Relaxed surfaces of Si19GeC20 (Pm)

Miller indices refer to the conventional cell with roughly a = 5.3 Å, b = 3.1 Å, c = 25.3 Å, beta = 90.0°. A slab's termination, or an adsorbate's site, needn't be the most stable one. Unless it was free, the lattice is the bulk crystal's, which may come from another functional.

A (100) slab (40 C, 2 Ge and 38 Si atoms), relaxed in r2SCAN+rVV10 with the first 30 atoms held:
80
Lattice="3.0804 0 0 0 25.2657 0 0 0 23.6813" pbc="T T F"
Si 0 2.525 10.509
C 0 4.423 10.51
Ge 0 7.604 10.503
C 0 9.574 10.506
Si 0 12.673 10.507
C 0 14.563 10.508
Si 0 17.714 10.507
C 0 19.608 10.507
Si 0 22.75 10.507
C 0 24.639 10.507
Si 1.54 15.193 11.395
C 1.54 17.087 11.396
Si 1.54 20.234 11.396
C 1.54 22.129 11.396
Si 0 0 12.285
C 0 1.893 12.285
Si 0 5.045 12.293
C 0 6.941 12.334
Si 0 10.152 12.292
C 0 12.05 12.289
Si 1.54 2.518 13.173
C 1.54 4.408 13.173
Si 1.54 7.59 13.178
C 1.54 9.502 13.175
Si 1.54 12.678 13.174
C 1.54 14.566 13.173
Si 1.54 17.713 13.174
C 1.54 19.607 13.174
Si 1.54 22.75 13.175
C 1.54 24.639 13.175
C 0 6.887 7.03
C 0 1.808 7.071
C 0 11.966 7.085
Si 0 0.095 7.188
Si 0 5.171 7.188
Si 0 10.253 7.203
Si 1.54 7.553 7.744
Si 1.54 12.704 7.722
Si 1.54 2.482 7.779
C 1.54 4.356 7.793
C 1.54 9.438 7.815
C 1.54 24.536 7.765
C 1.54 14.516 7.928
C 1.54 19.537 7.932
Si 1.54 22.697 7.96
Si 1.54 17.795 8.065
Si 0 15.125 8.651
C 0 17.028 8.699
Si 0 20.151 8.674
C 0 22.069 8.694
C 1.54 1.906 9.621
Si 1.54 5.063 9.633
C 1.54 6.926 9.561
Si 1.54 10.197 9.625
C 1.54 12.062 9.644
Si 1.54 0.035 9.665
Si 0 15.225 14.017
Si 0 20.267 14.043
C 0 22.129 14.033
C 0 17.089 14.055
C 1.54 1.832 14.976
Si 1.54 4.973 15.029
C 1.54 6.864 14.982
Si 1.54 10.091 14.998
C 1.54 12 14.978
Si 1.54 25.205 15.029
Si 0 2.607 15.605
C 0 4.335 15.75
Ge 0 7.694 15.716
Si 0 12.623 15.721
C 0 24.593 15.747
C 0 9.517 15.763
C 0 14.458 15.918
Si 0 17.678 15.894
C 0 19.542 15.866
Si 0 22.79 15.955
Si 1.54 15.285 16.495
Si 1.54 20.353 16.482
C 1.54 16.996 16.599
C 1.54 22.061 16.602

A (100) slab (40 C, 2 Ge and 38 Si atoms), relaxed in r2SCAN+rVV10 with the first 31 atoms held:
80
Lattice="3.0804 0 0 0 25.2657 0 0 0 23.7294" pbc="T T F"
C 0 6.941 9.714
Si 1.54 2.518 10.554
C 1.54 4.408 10.553
Si 1.54 7.59 10.558
C 1.54 9.502 10.555
Si 1.54 12.678 10.554
C 1.54 14.566 10.554
Si 1.54 17.713 10.555
C 1.54 19.607 10.555
Si 1.54 22.75 10.555
C 1.54 24.639 10.556
Si 0 15.192 11.444
C 0 17.087 11.444
Si 0 20.234 11.444
C 0 22.128 11.444
Si 1.54 0.002 12.334
C 1.54 1.897 12.335
Si 1.54 5.037 12.327
C 1.54 6.917 12.285
Si 1.54 10.167 12.326
C 1.54 12.059 12.329
Si 0 2.525 13.225
C 0 4.423 13.226
Ge 0 7.603 13.219
C 0 9.573 13.221
Si 0 12.673 13.223
C 0 14.563 13.223
Si 0 17.713 13.222
C 0 19.607 13.223
Si 0 22.749 13.223
C 0 24.638 13.223
C 1.54 6.83 6.994
C 1.54 1.807 7.123
C 1.54 12.026 7.115
Si 1.54 0.094 7.235
Si 1.54 5.13 7.23
Si 1.54 10.318 7.235
Si 0 2.475 7.839
Ge 0 7.567 7.767
C 0 9.516 7.846
Si 0 12.737 7.773
C 0 24.534 7.81
C 0 4.348 7.862
C 0 14.543 7.986
C 0 19.545 7.977
Si 0 22.695 8.008
Si 0 17.803 8.112
Si 1.54 15.143 8.705
Si 1.54 20.154 8.722
C 1.54 22.07 8.744
C 1.54 17.041 8.75
Si 0 0.03 9.714
C 0 1.896 9.673
Si 0 5.069 9.7
Si 0 10.178 9.684
C 0 12.05 9.701
Si 1.54 15.226 14.064
C 1.54 17.089 14.103
Si 1.54 20.268 14.091
C 1.54 22.129 14.081
C 0 1.829 15.022
C 0 11.992 15.048
Si 0 4.973 15.102
Si 0 10.074 15.06
Si 0 25.203 15.076
C 0 6.875 15.151
Si 1.54 2.597 15.657
Si 1.54 7.703 15.701
C 1.54 4.323 15.806
C 1.54 9.441 15.79
Si 1.54 12.636 15.763
C 1.54 24.593 15.795
Si 1.54 17.682 15.942
C 1.54 19.545 15.914
C 1.54 14.467 15.965
Si 1.54 22.79 16.004
Si 0 15.291 16.544
Si 0 20.354 16.53
C 0 17.002 16.649
C 0 22.062 16.651
